Relaxed surfaces of Mg5TeSSe3 (Cm)

Miller indices refer to the conventional cell with roughly a = 12.7 Å, b = 3.8 Å, c = 9.4 Å, beta = 119.5°. A slab's termination, or an adsorbate's site, needn't be the most stable one. Unless it was free, the lattice is the bulk crystal's, which may come from another functional.

A (31-2) slab (20 Mg, 4 S, 12 Se and 4 Te atoms), relaxed in r2SCAN+rVV10 with the first 20 atoms held:
40
Lattice="8.704 0 0 -0.0114 8.7124 0 0 0 22.8352" pbc="T T F"
Mg 0.72 6.034 9.912
Se 0.016 0.01 10.085
Mg 2.613 0.972 10.101
Se 5.244 1.79 10.104
Mg 7.83 2.67 10.084
Se 1.735 3.477 10.063
Mg 4.419 4.292 10.115
S 6.966 5.194 10.065
Te 3.474 6.962 10.065
Mg 6.204 7.811 10.172
Mg 6.82 5.164 12.663
Mg 5.226 1.8 12.836
Se 7.835 2.606 12.814
S 4.362 4.323 12.817
Te 0.87 6.092 12.817
Se 6.105 7.852 12.837
Mg 0.009 0.102 12.853
Se 2.64 0.919 12.856
Mg 1.815 3.422 12.867
Mg 3.6 6.941 12.924
Te 6.123 7.838 6.955
Se 2.581 0.866 7.255
Se 7.838 2.672 7.324
Se 4.308 4.327 7.273
Mg 3.287 6.902 7.307
S 0.845 6.056 7.37
Mg 5.188 1.825 7.465
Mg 1.709 3.533 7.471
Mg 7.003 5.16 7.521
Mg 0.1 8.69 7.474
Mg 4.254 4.285 15.348
Mg 2.626 0.932 15.443
Mg 8.007 2.6 15.444
S 1.83 3.465 15.489
Mg 6.136 7.95 15.473
Se 5.202 1.727 15.588
Mg 1.024 5.971 15.579
Se 3.503 6.947 15.638
Se 0.052 0.095 15.65
Te 6.977 5.212 16.02

A (010) slab (30 Mg, 6 S, 18 Se and 6 Te atoms), relaxed in r2SCAN+rVV10 with the first 20 atoms held:
60
Lattice="9.5412 0 0 3.1822 11.253 0 0 0 24.0373" pbc="T T F"
Mg 4.809 0.042 11.047
Te 9.522 0.007 11.047
S 6.326 2.236 11.047
Mg 1.672 2.312 11.047
Mg 8.022 4.373 11.047
Se 3.159 4.511 11.047
Se 9.594 6.764 11.047
Mg 4.57 6.878 11.047
Mg 11.127 8.907 11.047
Se 6.373 9.004 11.047
Se 3.232 1.137 12.99
Mg 7.749 1.251 12.99
Mg 4.766 3.281 12.99
Se 9.552 3.377 12.99
Te 6.342 5.634 12.99
Mg 1.629 5.668 12.99
S 3.146 7.863 12.99
Mg 8.034 7.939 12.99
Mg 4.842 10 12.99
Se 9.521 10.138 12.99
Te 9.523 0.087 6.82
Se 9.79 6.964 6.993
Se 6.382 8.999 7.088
Se 3.217 4.508 7.155
S 6.137 2.036 7.285
Mg 7.64 3.874 7.342
Mg 1.694 2.373 7.429
Mg 4.594 6.841 7.408
Mg 11.179 9.016 7.484
Mg 7.896 11.16 7.473
Mg 8.134 7.898 8.753
Mg 11.116 5.741 8.87
Mg 4.821 10.043 8.908
Mg 7.803 1.127 8.968
Mg 4.715 3.282 9.025
Se 9.505 3.413 9.004
Te 6.434 5.635 8.997
Se 3.153 1.104 9.133
S 3.211 7.93 9.126
Se 9.532 10.136 9.17
S 6.391 2.303 14.911
Se 3.17 4.509 14.868
Se 9.514 6.731 14.905
Te 0.072 0.008 15.041
Mg 11.077 8.908 15.012
Se 6.326 9.04 15.033
Mg 8.001 4.416 15.129
Mg 4.623 6.754 15.07
Mg 4.755 0.114 15.167
Mg 1.772 2.272 15.285
Mg 7.774 1.214 16.629
Mg 4.817 3.389 16.553
Mg 11.075 5.533 16.564
Mg 8.056 8 16.608
Mg 4.46 9.501 16.695
S 2.957 7.663 16.753
Se 9.562 3.373 16.949
Se 9.579 10.134 16.882
Se 3.428 1.338 17.044
Te 6.343 5.713 17.217

A (101) slab (20 Mg, 4 S, 12 Se and 4 Te atoms), relaxed in r2SCAN+rVV10 with the first 20 atoms held:
40
Lattice="3.8869 0 0 0 19.4794 0 0 0 22.7661" pbc="T T F"
Mg 1.943 9.701 9.916
S 0 0.013 10.046
Se 0 3.912 10.018
Mg 1.943 5.829 9.957
Se 0 7.749 9.974
Se 0 11.673 10.007
Te 0 15.596 10.019
Mg 1.943 17.762 10.027
Mg 1.943 1.89 10.094
Mg 1.943 13.497 10.078
Se 1.943 1.903 12.73
Mg 0 3.855 12.672
Mg 0 19.463 12.713
Se 1.943 5.827 12.762
Mg 0 7.652 12.834
Te 1.943 9.751 12.775
Mg 0 11.916 12.783
S 1.943 13.647 12.802
Se 1.943 17.546 12.774
Mg 0 15.524 12.85
Te 1.943 1.985 7.07
Se 1.943 13.584 7.11
Se 1.943 9.718 7.191
Se 1.943 17.512 7.226
S 1.943 5.899 7.316
Mg 0 15.504 7.271
Mg 0 4.135 7.406
Mg 0 7.751 7.417
Mg 0 11.692 7.363
Mg 0 19.361 7.46
Mg 1.943 13.584 15.34
Mg 1.943 17.5 15.349
Mg 1.943 1.808 15.4
Mg 1.943 6.067 15.401
S 0 7.829 15.528
Mg 1.943 9.703 15.497
Se 0 15.544 15.539
Se 0 19.414 15.546
Se 0 11.704 15.63
Te 0 3.911 15.745

A (201) slab (30 Mg, 6 S, 18 Se and 6 Te atoms), relaxed in r2SCAN+rVV10 with the first 22 atoms held:
60
Lattice="7.7738 0 0 1.9435 13.9095 0 0 0 25.8985" pbc="T T F"
Se 3.887 6.02 11.019
Se 7.774 6.02 11.019
Mg 1.943 4.053 11.495
Mg 5.83 4.053 11.495
S 3.887 2.203 11.819
S 7.774 2.203 11.819
Mg 1.943 0.503 12.144
Mg 5.83 0.503 12.144
Te 1.943 12.289 12.565
Te 5.83 12.289 12.565
Mg 3.887 10.243 13.039
Mg 7.774 10.243 13.039
Se 1.943 8.44 13.33
Se 5.83 8.44 13.33
Mg 3.887 6.49 13.632
Mg 7.774 6.49 13.632
Se 1.943 4.588 14.075
Se 5.83 4.588 14.075
Mg 3.887 2.703 14.44
Mg 7.774 2.703 14.44
Se 1.943 0.836 14.879
Se 5.83 0.836 14.879
Se 1.945 10.712 6.97
Mg 3.61 8.97 7.802
Mg 8.052 8.972 7.801
S 5.835 7.536 7.912
S 1.944 7.151 8.117
Te 5.83 3.551 8.439
Te 1.933 3.445 8.503
Mg 3.901 5.575 8.473
Mg 7.748 5.587 8.468
Mg 7.781 1.544 9.326
Mg 3.876 1.561 9.314
Mg 1.95 11.708 9.389
Se 7.759 13.683 9.437
Se 3.902 13.633 9.452
Mg 5.83 11.828 9.902
Se 3.926 9.839 10.221
Se 7.735 9.855 10.217
Mg 5.831 7.966 10.485
Mg 1.947 7.932 10.684
Mg 1.932 12.842 15.299
Mg 5.836 12.732 15.434
S 3.93 10.905 15.696
S 7.742 10.929 15.691
Mg 5.824 9.103 15.837
Mg 1.956 9.221 16.479
Te 3.905 7.081 16.615
Te 7.752 7.161 16.589
Mg 1.924 5.083 16.687
Mg 5.852 5.061 16.699
Se 7.783 3.326 17.211
Se 3.887 3.228 17.262
Mg 1.954 1.461 17.367
Mg 5.827 1.465 17.366
Se 1.945 13.682 17.921
Mg 3.636 11.705 18.087
Mg 8.034 11.699 18.085
Se 5.833 13.211 18.086
Se 1.953 10.031 18.933
